Relaxed structures from a DFT study of Ag on Al's site in Al2O3 (R-3c)

They can include metastable forms and reference structures, such as a clean host or a free molecule. Learned potentials proposed many of the starting structures, and made any amorphous part.

A periodic cell (AgAl75O114, net moment 2 μB), relaxed in HSE06:
190
Lattice="4.7529 10.9763 -4.3267 7.1293 -9.6043 -4.3267 -11.8822 -1.372 -4.3267" pbc="T T T"
O -0.733 -1.486 -11.893
O 1.647 0.114 -11.903
O -0.92 1.374 -11.902
Al -0.002 -0.001 -11.06
Al 0.004 -2.745 -10.573
Al -2.376 1.373 -10.575
Al 2.376 1.372 -10.585
O -1.646 -5.37 -9.729
O -3.831 -4.11 -9.728
O 0.921 -4.118 -9.731
O -1.646 -2.854 -9.734
O 3.101 -2.857 -9.738
O -4.019 -1.259 -9.739
O 0.727 -1.261 -9.74
O 5.48 -1.259 -9.738
O -1.455 0 -9.738
O 3.298 0 -9.744
O -4.02 1.262 -9.733
O 0.727 1.26 -9.744
O 5.48 1.261 -9.74
O -1.649 2.858 -9.738
O 3.103 2.857 -9.744
O -3.831 4.113 -9.732
O 0.92 4.116 -9.74
O -1.651 5.377 -9.731
Al -4.76 -5.477 -8.883
Al 0.002 -5.487 -8.888
Al -2.374 -1.372 -8.894
Al 2.376 -1.371 -8.906
Al 7.127 -1.37 -8.894
Al -4.748 2.743 -8.889
Al 0 2.743 -8.906
Al 4.751 2.744 -8.906
Al -2.377 6.857 -8.888
Al -4.752 -8.223 -8.404
Al -2.375 -4.117 -8.411
Al 2.373 -4.116 -8.413
Al -4.745 0.001 -8.409
Al -0.003 0.001 -8.418
Al 4.753 -0.002 -8.418
Al 9.505 0.002 -8.411
Al -2.376 4.118 -8.413
Al 2.377 4.118 -8.418
Al -4.762 8.229 -8.404
O -0.923 -9.607 -7.576
O -3.102 -8.344 -7.576
O -0.727 -6.751 -7.575
O -5.486 -6.747 -7.561
O -3.298 -5.483 -7.566
O 1.455 -5.489 -7.57
O -5.484 -4.232 -7.567
O -0.727 -4.231 -7.571
O 4.016 -4.224 -7.569
O -3.094 -2.636 -7.569
O 1.642 -2.637 -7.575
O 6.4 -2.628 -7.572
O -5.629 -1.399 -7.576
O -0.92 -1.371 -7.573
O 3.834 -1.387 -7.592
O 8.582 -1.361 -7.569
O -3.101 -0.113 -7.572
O 1.652 -0.119 -7.594
O 6.399 -0.11 -7.573
O -5.458 1.493 -7.564
O -0.742 1.489 -7.592
O 4.03 1.491 -7.594
O 8.78 1.486 -7.571
O -3.291 2.75 -7.569
O 1.446 2.745 -7.594
O 6.215 2.741 -7.575
O -5.479 4.005 -7.569
O -0.729 4.012 -7.575
O 4.036 4.014 -7.592
O 8.778 4.005 -7.57
O -7.853 5.599 -7.567
O -3.105 5.6 -7.57
O 1.648 5.598 -7.573
O -5.673 6.856 -7.562
O -0.925 6.861 -7.571
O -3.108 8.121 -7.575
Al 2.376 1.372 -6.764
Al -7.131 -6.861 -6.728
Al -2.377 -6.859 -6.733
Al 2.376 -6.859 -6.728
Al -4.738 -2.757 -6.728
Al -0.007 -2.748 -6.729
Al 4.754 -2.743 -6.731
Al 9.508 -2.724 -6.728
Al -7.099 1.403 -6.707
Al -2.377 1.37 -6.731
Al 7.135 1.368 -6.729
Al -4.753 5.488 -6.728
Al -0.001 5.496 -6.729
Al 4.75 5.49 -6.731
Al -2.376 9.604 -6.733
Al -2.38 -1.376 -6.251
Al 2.368 -1.4 -6.274
Al 7.134 -1.372 -6.251
Al -0.021 2.764 -6.274
Al 4.78 2.752 -6.274
Al 2.374 6.865 -6.251
Al 2.374 -9.6 -6.246
Al -4.756 -5.491 -6.246
Al 0 -5.49 -6.248
Al 4.74 -5.478 -6.247
Al -7.102 -1.373 -6.228
Al -4.739 2.749 -6.247
Al -9.52 2.769 -6.229
Al 7.126 6.845 -6.247
Al -2.379 6.861 -6.248
O 3.187 0.064 -5.512
O 0.837 1.323 -5.512
O 3.103 2.729 -5.512
O 3.105 -8.119 -5.404
O 0.922 -6.861 -5.412
O 5.665 -6.856 -5.405
O -1.65 -5.6 -5.411
O 3.1 -5.6 -5.405
O 7.843 -5.583 -5.375
O -8.778 -4.014 -5.405
O -4.026 -4.008 -5.407
O 0.725 -4.01 -5.406
O 5.475 -4.003 -5.404
O -6.205 -2.75 -5.403
O -1.458 -2.75 -5.412
O 3.294 -2.751 -5.41
O -8.78 -1.485 -5.421
O -4.021 -1.489 -5.401
O 0.725 -1.494 -5.413
O 5.491 -1.494 -5.409
O -6.382 0.115 -5.375
O -1.664 0.107 -5.409
O -8.584 1.372 -5.421
O -3.829 1.375 -5.404
O 5.684 1.376 -5.413
O -6.394 2.638 -5.405
O -1.654 2.638 -5.41
O -4.024 4.231 -5.405
O 0.719 4.235 -5.413
O 5.487 4.229 -5.41
O -1.46 5.493 -5.406
O 3.3 5.503 -5.409
O 5.481 6.744 -5.404
O 0.723 6.754 -5.413
O 3.097 8.343 -5.401
O 0.917 9.607 -5.407
Al 4.75 -8.23 -4.561
Al -2.378 -4.119 -4.567
Al 2.372 -4.12 -4.562
Al -9.507 0 -4.577
Al -4.741 0 -4.556
Al -0.032 -0.028 -4.565
Al 4.792 -0.013 -4.564
Al -2.378 4.121 -4.563
Al 2.367 4.157 -4.565
Al 4.745 8.222 -4.556
Al 2.377 -6.862 -4.086
Al -0.004 -2.751 -4.082
Al -4.755 -2.745 -4.084
Al 4.748 -2.747 -4.086
Al -7.123 1.366 -4.078
Al -2.377 1.377 -4.086
Al -0.005 5.495 -4.082
Al 4.757 5.486 -4.086
Ag 2.376 1.372 -4.048
O 4.023 -1.257 -3.25
O -0.725 1.26 -3.25
O 3.829 4.114 -3.25
O 1.649 -5.386 -3.242
O -0.925 -4.119 -3.245
O 3.83 -4.119 -3.242
O -3.113 -2.863 -3.242
O 1.645 -2.881 -3.237
O -5.477 -1.263 -3.239
O -0.774 -1.286 -3.249
O 1.346 -0.165 -3.197
O -3.3 0.004 -3.24
O 4.222 1.249 -3.197
O -5.478 1.264 -3.235
O -3.107 2.858 -3.242
O 1.559 3.032 -3.197
O -0.942 4.131 -3.237
O 1.649 5.429 -3.25
Al -2.396 -1.379 -2.401
Al 2.386 -1.415 -2.38
Al -0.043 2.756 -2.38
Al -0.016 -0.024 -1.902
O -1.656 -0.112 -1.076
O 0.726 1.485 -1.095
O 0.913 -1.391 -1.048

A periodic cell (AgAl75O114, charge -1, net moment 1 μB), relaxed in HSE06:
190
Lattice="4.7529 10.9763 -4.3267 7.1293 -9.6043 -4.3267 -11.8822 -1.372 -4.3267" pbc="T T T"
O -0.738 -1.487 -11.881
O 1.645 0.114 -11.901
O -0.919 1.374 -11.902
Al -0.002 0 -11.054
Al 0.007 -2.743 -10.568
Al -2.374 1.374 -10.575
Al 2.374 1.371 -10.587
O 3.101 2.857 -9.754
O -1.645 -5.367 -9.728
O -3.832 -4.104 -9.723
O 0.921 -4.119 -9.729
O -1.644 -2.852 -9.731
O 3.101 -2.856 -9.737
O -4.015 -1.257 -9.739
O 0.729 -1.259 -9.735
O 5.479 -1.259 -9.74
O -1.454 0.001 -9.737
O 3.297 -0.001 -9.749
O -4.015 1.264 -9.732
O 0.725 1.259 -9.747
O 5.48 1.263 -9.746
O -1.648 2.86 -9.74
O -3.829 4.114 -9.733
O 0.918 4.117 -9.744
O -1.653 5.379 -9.731
Al -4.761 -5.474 -8.882
Al 0.002 -5.488 -8.888
Al -2.371 -1.367 -8.889
Al 2.379 -1.366 -8.895
Al 7.122 -1.371 -8.89
Al -4.748 2.742 -8.891
Al 0.003 2.743 -8.899
Al 4.749 2.747 -8.909
Al -2.383 6.859 -8.889
Al -4.751 -8.222 -8.411
Al -2.374 -4.116 -8.411
Al 2.374 -4.112 -8.412
Al -4.75 -0.004 -8.408
Al 0.009 0.006 -8.406
Al 4.747 0.005 -8.414
Al 9.504 0.003 -8.409
Al -2.374 4.118 -8.413
Al 2.38 4.109 -8.413
Al -4.771 8.228 -8.408
O -0.925 -9.608 -7.579
O -3.104 -8.344 -7.579
O -0.727 -6.751 -7.578
O -5.487 -6.747 -7.56
O -3.298 -5.481 -7.566
O 1.457 -5.487 -7.573
O -5.485 -4.232 -7.566
O -0.724 -4.23 -7.573
O 4.016 -4.224 -7.568
O -3.091 -2.636 -7.568
O 1.645 -2.636 -7.575
O 6.401 -2.628 -7.571
O -5.616 -1.409 -7.578
O -0.918 -1.37 -7.573
O 3.838 -1.391 -7.601
O 8.578 -1.354 -7.565
O -3.101 -0.113 -7.57
O 1.659 -0.111 -7.584
O 6.398 -0.109 -7.573
O -5.448 1.498 -7.563
O -0.75 1.489 -7.599
O 4.035 1.495 -7.607
O 8.778 1.488 -7.57
O 1.437 2.743 -7.604
O 6.221 2.743 -7.581
O -3.288 2.751 -7.568
O -5.478 4.006 -7.57
O -0.734 4.012 -7.575
O 4.062 4.04 -7.642
O 8.78 4.006 -7.572
O -7.849 5.6 -7.563
O -3.108 5.599 -7.571
O 1.647 5.592 -7.573
O -5.673 6.853 -7.551
O -0.93 6.857 -7.571
O -3.111 8.12 -7.577
Al -7.131 -6.86 -6.728
Al -2.379 -6.859 -6.733
Al 2.377 -6.857 -6.73
Al -4.735 -2.757 -6.729
Al -0.002 -2.747 -6.725
Al 4.752 -2.74 -6.731
Al 9.508 -2.717 -6.729
Al -7.096 1.405 -6.712
Al -2.373 1.369 -6.729
Al 2.391 1.397 -6.684
Al 7.131 1.372 -6.726
Al -4.753 5.486 -6.725
Al -0.003 5.489 -6.725
Al 4.75 5.49 -6.739
Al -2.379 9.603 -6.733
Al 2.374 -1.375 -6.265
Al -0.01 2.75 -6.266
Al 4.77 2.762 -6.285
Al 2.37 -9.597 -6.248
Al -4.757 -5.493 -6.247
Al -0.002 -5.49 -6.249
Al 4.745 -5.477 -6.249
Al -7.101 -1.369 -6.236
Al -2.374 -1.375 -6.244
Al 7.13 -1.368 -6.246
Al -4.735 2.749 -6.249
Al -9.527 2.782 -6.245
Al 7.123 6.843 -6.25
Al -2.38 6.861 -6.248
Al 2.372 6.858 -6.246
O 3.121 2.787 -5.607
O 3.19 0.067 -5.511
O 0.839 1.338 -5.498
O 3.108 -8.119 -5.406
O 0.93 -6.863 -5.424
O 5.665 -6.855 -5.405
O -1.656 -5.598 -5.421
O 3.103 -5.599 -5.407
O 7.841 -5.578 -5.365
O -8.782 -4.017 -5.406
O -4.03 -4.01 -5.408
O 0.723 -4.015 -5.407
O 5.475 -4 -5.404
O -1.464 -2.759 -5.419
O -6.207 -2.75 -5.402
O 3.292 -2.749 -5.41
O -8.786 -1.486 -5.424
O -4.018 -1.49 -5.397
O 0.717 -1.504 -5.421
O 5.489 -1.489 -5.407
O -6.376 0.114 -5.363
O -1.659 0.109 -5.408
O -8.584 1.377 -5.423
O -3.828 1.374 -5.403
O 5.691 1.382 -5.417
O -6.391 2.639 -5.406
O -1.656 2.64 -5.411
O -4.023 4.231 -5.405
O 0.714 4.24 -5.415
O 5.496 4.235 -5.418
O -1.463 5.494 -5.405
O 3.304 5.506 -5.411
O 5.48 6.743 -5.403
O 0.718 6.755 -5.413
O 3.086 8.335 -5.389
O 0.909 9.607 -5.406
Al 4.753 -8.232 -4.563
Al -2.38 -4.122 -4.565
Al 2.369 -4.119 -4.563
Al -9.51 0 -4.586
Al -4.74 -0.001 -4.554
Al -0.001 -0.017 -4.557
Al 4.766 0.008 -4.571
Al -2.374 4.121 -4.562
Al 2.385 4.106 -4.596
Al 4.738 8.213 -4.547
Al 2.379 -6.863 -4.09
Al -4.762 -2.749 -4.085
Al -0.014 -2.739 -4.076
Al 4.745 -2.737 -4.087
Al -7.125 1.364 -4.083
Al -2.371 1.371 -4.087
Al 0.011 5.491 -4.079
Al 4.753 5.483 -4.094
Ag 2.377 1.365 -3.921
O -0.84 -1.313 -3.257
O 3.838 4.115 -3.254
O 1.655 -5.391 -3.244
O -0.93 -4.118 -3.247
O 3.834 -4.118 -3.243
O -3.13 -2.875 -3.238
O 1.641 -2.906 -3.236
O -5.48 -1.266 -3.238
O 4.019 -1.257 -3.246
O 1.262 -0.285 -3.185
O -3.311 0.006 -3.238
O -5.48 1.266 -3.235
O -0.732 1.258 -3.244
O 4.269 1.256 -3.186
O -3.106 2.857 -3.244
O 1.552 3.08 -3.19
O -0.944 4.133 -3.236
O 1.656 5.454 -3.25
Al -2.418 -1.389 -2.4
Al 2.366 -1.419 -2.391
Al -0.032 2.751 -2.388
Al -0.023 -0.057 -1.913
O -1.662 -0.118 -1.071
O 0.724 1.479 -1.1
O 0.901 -1.408 -1.015

A periodic cell (AgAl75O114, charge -2), relaxed in HSE06:
190
Lattice="4.7529 10.9763 -4.3267 7.1293 -9.6043 -4.3267 -11.8822 -1.372 -4.3267" pbc="T T T"
O -0.736 -1.483 -11.885
O 1.647 0.115 -11.907
O -0.919 1.377 -11.905
Al 0 0.002 -11.056
Al 0.012 -2.74 -10.571
Al -2.373 1.374 -10.574
Al 2.376 1.372 -10.591
O 3.298 0 -9.754
O 0.727 1.26 -9.754
O 3.103 2.856 -9.754
O -1.646 -5.36 -9.722
O -3.833 -4.091 -9.708
O 0.92 -4.121 -9.731
O 3.096 -2.858 -9.746
O -1.638 -2.846 -9.731
O -4.006 -1.256 -9.742
O 0.731 -1.26 -9.743
O 5.479 -1.256 -9.743
O -1.451 -0.001 -9.744
O -4.01 1.265 -9.733
O 5.478 1.264 -9.743
O -1.648 2.864 -9.746
O -3.83 4.114 -9.734
O 0.919 4.113 -9.743
O -1.653 5.38 -9.73
Al -4.762 -5.469 -8.875
Al 0.001 -5.492 -8.89
Al -2.368 -1.364 -8.884
Al 2.378 -1.364 -8.895
Al 7.118 -1.369 -8.884
Al -4.748 2.738 -8.89
Al 0.006 2.739 -8.895
Al 4.745 2.741 -8.895
Al -2.382 6.861 -8.89
Al -4.747 -8.218 -8.417
Al -2.368 -4.119 -8.408
Al 2.372 -4.113 -8.415
Al -4.764 -0.023 -8.398
Al 0.016 0.009 -8.403
Al 4.736 0.01 -8.403
Al 9.503 0.009 -8.408
Al -2.372 4.118 -8.415
Al 2.376 4.097 -8.403
Al -4.768 8.231 -8.417
O -0.924 -9.607 -7.58
O -3.101 -8.344 -7.581
O -5.488 -6.75 -7.555
O -0.725 -6.753 -7.578
O -3.294 -5.481 -7.558
O 1.457 -5.491 -7.574
O -5.481 -4.243 -7.561
O -0.72 -4.232 -7.571
O 4.007 -4.222 -7.568
O -3.068 -2.643 -7.559
O 1.643 -2.644 -7.579
O 6.401 -2.625 -7.569
O -5.557 -1.453 -7.572
O -0.914 -1.369 -7.574
O 3.842 -1.411 -7.628
O 8.576 -1.335 -7.559
O -3.098 -0.115 -7.569
O 1.657 -0.124 -7.598
O 6.395 -0.107 -7.574
O -5.43 1.508 -7.562
O -0.767 1.494 -7.628
O 4.031 1.498 -7.598
O 8.778 1.493 -7.571
O 1.44 2.743 -7.598
O 6.221 2.745 -7.579
O -3.284 2.757 -7.568
O -5.481 4.01 -7.572
O -0.736 4.016 -7.579
O 4.053 4.033 -7.628
O 8.78 4.008 -7.574
O -7.844 5.608 -7.561
O -3.109 5.6 -7.574
O 1.647 5.592 -7.574
O -5.669 6.855 -7.555
O -0.93 6.855 -7.571
O -3.11 8.12 -7.578
O -7.464 -0.132 -7.535
Al -7.132 -6.859 -6.729
Al -2.375 -6.861 -6.729
Al 2.378 -6.859 -6.729
Al -4.71 -2.775 -6.724
Al 0.002 -2.747 -6.721
Al 4.751 -2.737 -6.733
Al 9.511 -2.69 -6.724
Al -7.095 1.396 -6.73
Al -2.37 1.37 -6.733
Al 7.13 1.376 -6.722
Al -4.753 5.486 -6.729
Al -0.004 5.488 -6.721
Al 4.747 5.483 -6.733
Al -2.379 9.604 -6.729
Al 2.376 1.372 -6.582
Al 4.741 -5.473 -6.251
Al -7.057 -1.368 -6.26
Al 2.377 -1.375 -6.271
Al -4.734 2.746 -6.251
Al -0.003 2.745 -6.271
Al 4.755 2.746 -6.271
Al -9.547 2.806 -6.26
Al 7.121 6.843 -6.251
Al 2.367 -9.595 -6.244
Al -4.757 -5.5 -6.244
Al -0.001 -5.492 -6.247
Al -2.364 -1.371 -6.237
Al 7.122 -1.361 -6.237
Al 2.37 6.849 -6.237
Al -2.38 6.863 -6.247
O 3.185 0.036 -5.549
O 0.815 1.339 -5.549
O 3.128 2.741 -5.549
O 3.108 -8.119 -5.404
O 0.927 -6.865 -5.419
O 5.662 -6.851 -5.407
O -1.652 -5.603 -5.417
O 3.101 -5.6 -5.407
O -8.781 -4.019 -5.408
O -4.023 -4.019 -5.404
O 0.724 -4.02 -5.406
O 5.475 -3.998 -5.402
O -6.196 -2.755 -5.396
O -1.462 -2.763 -5.415
O 3.291 -2.757 -5.414
O -8.77 -1.489 -5.429
O -4.004 -1.496 -5.381
O 0.713 -1.512 -5.428
O 5.482 -1.487 -5.407
O -1.653 0.112 -5.407
O -8.585 1.382 -5.43
O -3.824 1.373 -5.402
O 5.705 1.374 -5.428
O -6.389 2.638 -5.407
O -1.657 2.644 -5.414
O -4.024 4.231 -5.407
O 5.494 4.229 -5.414
O 0.71 4.254 -5.428
O -1.467 5.499 -5.406
O 3.299 5.491 -5.407
O 5.477 6.741 -5.402
O 0.714 6.764 -5.415
O 3.082 8.331 -5.381
O 0.907 9.609 -5.404
O 7.837 -5.568 -5.343
O -6.364 0.113 -5.343
Al 4.755 -8.228 -4.563
Al -2.374 -4.127 -4.558
Al 2.368 -4.117 -4.563
Al -9.506 0 -4.601
Al 0.049 0.027 -4.59
Al 4.704 0.029 -4.589
Al -2.374 4.124 -4.563
Al 2.375 4.06 -4.59
Al -4.733 -0.003 -4.548
Al 4.74 8.215 -4.548
Al 2.376 -6.865 -4.088
Al -4.76 -2.75 -4.082
Al -0.016 -2.723 -4.071
Al 4.75 -2.731 -4.091
Al -7.121 1.36 -4.09
Al -2.364 1.367 -4.092
Al 0.025 5.491 -4.071
Al 4.742 5.48 -4.092
Ag 2.376 1.372 -3.566
O 1.653 -5.395 -3.241
O -0.928 -4.12 -3.242
O 3.836 -4.119 -3.245
O -3.132 -2.882 -3.232
O 1.643 -2.912 -3.235
O -5.477 -1.268 -3.231
O -0.856 -1.322 -3.245
O 4.029 -1.265 -3.244
O 1.24 -0.33 -3.208
O -3.311 0.008 -3.234
O -5.479 1.268 -3.228
O -0.735 1.259 -3.244
O -3.109 2.854 -3.245
O 1.469 3.207 -3.208
O -0.968 4.149 -3.235
O 3.833 4.122 -3.245
O 1.659 5.518 -3.245
Al -2.426 -1.394 -2.397
Al 2.379 -1.415 -2.403
Al -0.039 2.762 -2.403
Al -0.033 -0.066 -1.933
O -1.665 -0.117 -1.069
O 0.718 1.479 -1.103
O 0.903 -1.405 -1.017

A periodic cell (AgAl75O114, net moment 2 μB), relaxed in DD-r2SCAN (32.2% exact exchange):
190
Lattice="4.7188 10.8976 -4.2966 7.0782 -9.5354 -4.2966 -11.797 -1.3622 -4.2966" pbc="T T T"
O -0.727 -1.475 -11.811
O 1.635 0.112 -11.821
O -0.912 1.364 -11.82
Al -0.002 -0.001 -10.983
Al 0.004 -2.725 -10.502
Al -2.359 1.363 -10.503
Al 2.359 1.362 -10.513
O -1.634 -5.333 -9.663
O -3.804 -4.081 -9.662
O 0.914 -4.089 -9.665
O -1.634 -2.833 -9.667
O 3.08 -2.836 -9.672
O -3.99 -1.251 -9.673
O 0.722 -1.253 -9.673
O 5.441 -1.251 -9.672
O -1.445 -0.001 -9.672
O 3.273 0 -9.677
O -3.991 1.253 -9.666
O 0.722 1.251 -9.677
O 5.441 1.252 -9.673
O -1.637 2.836 -9.672
O 3.081 2.835 -9.677
O -3.804 4.083 -9.666
O 0.913 4.086 -9.673
O -1.639 5.339 -9.665
Al -4.725 -5.438 -8.822
Al 0.002 -5.448 -8.827
Al -2.357 -1.362 -8.832
Al 2.36 -1.362 -8.844
Al 7.076 -1.36 -8.832
Al -4.714 2.723 -8.828
Al 0 2.723 -8.844
Al 4.717 2.724 -8.844
Al -2.36 6.808 -8.827
Al -2.358 -4.088 -8.355
Al 2.356 -4.087 -8.357
Al -4.711 0 -8.352
Al -0.003 0 -8.361
Al 4.719 -0.003 -8.361
Al 9.437 0.002 -8.355
Al -2.359 4.088 -8.357
Al 2.36 4.088 -8.361
Al -4.718 -8.165 -8.348
Al -4.728 8.17 -8.348
O -0.915 -9.538 -7.525
O -3.08 -8.284 -7.525
O -5.447 -6.7 -7.51
O -0.723 -6.704 -7.523
O -3.273 -5.445 -7.515
O 1.445 -5.45 -7.519
O -5.445 -4.201 -7.516
O -0.722 -4.2 -7.519
O 3.987 -4.194 -7.517
O -3.073 -2.618 -7.518
O 1.63 -2.619 -7.523
O 6.354 -2.61 -7.521
O -5.589 -1.389 -7.525
O -0.912 -1.362 -7.521
O 3.807 -1.377 -7.54
O 8.521 -1.352 -7.518
O -3.079 -0.112 -7.521
O 1.639 -0.118 -7.541
O 6.353 -0.109 -7.521
O -5.42 1.481 -7.513
O -0.737 1.477 -7.54
O 4 1.478 -7.541
O 8.716 1.474 -7.519
O -3.266 2.729 -7.517
O 1.437 2.725 -7.541
O 6.171 2.721 -7.523
O -5.44 3.976 -7.517
O -0.724 3.983 -7.523
O 4.007 3.985 -7.54
O 8.714 3.976 -7.519
O -7.797 5.558 -7.516
O -3.083 5.559 -7.519
O 1.636 5.556 -7.521
O -5.632 6.806 -7.51
O -0.917 6.811 -7.519
O -3.085 8.063 -7.523
Al -7.08 -6.812 -6.681
Al -2.36 -6.81 -6.686
Al 2.359 -6.81 -6.681
Al -4.704 -2.737 -6.681
Al -0.007 -2.729 -6.683
Al 4.72 -2.724 -6.685
Al 9.44 -2.706 -6.681
Al -7.048 1.391 -6.661
Al -2.36 1.36 -6.685
Al 2.359 1.362 -6.719
Al 7.084 1.358 -6.683
Al -4.718 5.448 -6.681
Al 4.716 5.45 -6.685
Al -0.001 5.455 -6.683
Al -2.359 9.534 -6.686
Al 2.357 -9.532 -6.205
Al -4.722 -5.453 -6.205
Al 0 -5.451 -6.207
Al 4.707 -5.439 -6.206
Al -7.051 -1.363 -6.188
Al -2.363 -1.367 -6.209
Al 2.352 -1.389 -6.231
Al 7.083 -1.363 -6.209
Al -9.451 2.748 -6.188
Al -4.705 2.729 -6.206
Al -0.02 2.743 -6.231
Al 4.744 2.732 -6.231
Al -2.362 6.811 -6.207
Al 2.357 6.815 -6.209
Al 7.075 6.796 -6.206
O 3.162 0.064 -5.468
O 0.833 1.315 -5.468
O 3.081 2.706 -5.468
O 3.083 -8.062 -5.368
O 0.915 -6.813 -5.375
O 5.624 -6.807 -5.369
O -1.638 -5.56 -5.375
O 3.078 -5.559 -5.369
O -8.715 -3.986 -5.369
O -3.997 -3.981 -5.371
O 0.721 -3.982 -5.37
O 5.437 -3.975 -5.367
O -6.161 -2.731 -5.367
O -1.448 -2.731 -5.376
O 3.27 -2.731 -5.373
O -8.716 -1.474 -5.385
O -3.992 -1.478 -5.365
O 0.72 -1.483 -5.376
O 5.453 -1.483 -5.373
O -1.652 0.105 -5.373
O -8.523 1.361 -5.385
O -3.802 1.365 -5.367
O 5.642 1.365 -5.376
O -6.348 2.619 -5.369
O -1.642 2.619 -5.373
O -3.995 4.199 -5.369
O 0.714 4.203 -5.376
O 5.448 4.197 -5.373
O -1.45 5.453 -5.37
O 3.276 5.464 -5.373
O 0.718 6.705 -5.376
O 5.442 6.696 -5.367
O 3.075 8.281 -5.365
O 0.91 9.537 -5.371
O 7.788 -5.543 -5.34
O -6.336 0.113 -5.34
Al 4.716 -8.172 -4.53
Al -2.361 -4.089 -4.536
Al 2.355 -4.091 -4.531
Al -9.438 0 -4.545
Al -4.707 -0.001 -4.525
Al -0.032 -0.029 -4.533
Al 4.759 -0.014 -4.533
Al -2.361 4.091 -4.531
Al 2.35 4.128 -4.533
Al 4.712 8.162 -4.525
Al 2.36 -6.813 -4.06
Al -4.721 -2.726 -4.058
Al -0.004 -2.732 -4.056
Al 4.714 -2.728 -4.06
Al -7.072 1.356 -4.052
Al -2.36 1.367 -4.06
Al 4.723 5.446 -4.06
Al -0.005 5.455 -4.056
Ag 2.359 1.362 -4.025
O 1.637 -5.348 -3.221
O -0.918 -4.09 -3.224
O 3.804 -4.089 -3.221
O 1.633 -2.859 -3.216
O -3.091 -2.842 -3.221
O -5.439 -1.255 -3.218
O -0.768 -1.278 -3.228
O 3.994 -1.249 -3.229
O 1.341 -0.16 -3.177
O -3.276 0.004 -3.219
O 4.186 1.241 -3.177
O -5.439 1.255 -3.214
O -0.72 1.251 -3.229
O -3.084 2.836 -3.221
O 1.55 3.004 -3.177
O -0.934 4.101 -3.216
O 3.802 4.083 -3.229
O 1.637 5.39 -3.228
Al -2.378 -1.369 -2.385
Al 2.369 -1.404 -2.364
Al -0.041 2.736 -2.364
Al -0.015 -0.024 -1.892
O -1.644 -0.111 -1.07
O 0.722 1.473 -1.088
O 0.906 -1.382 -1.043
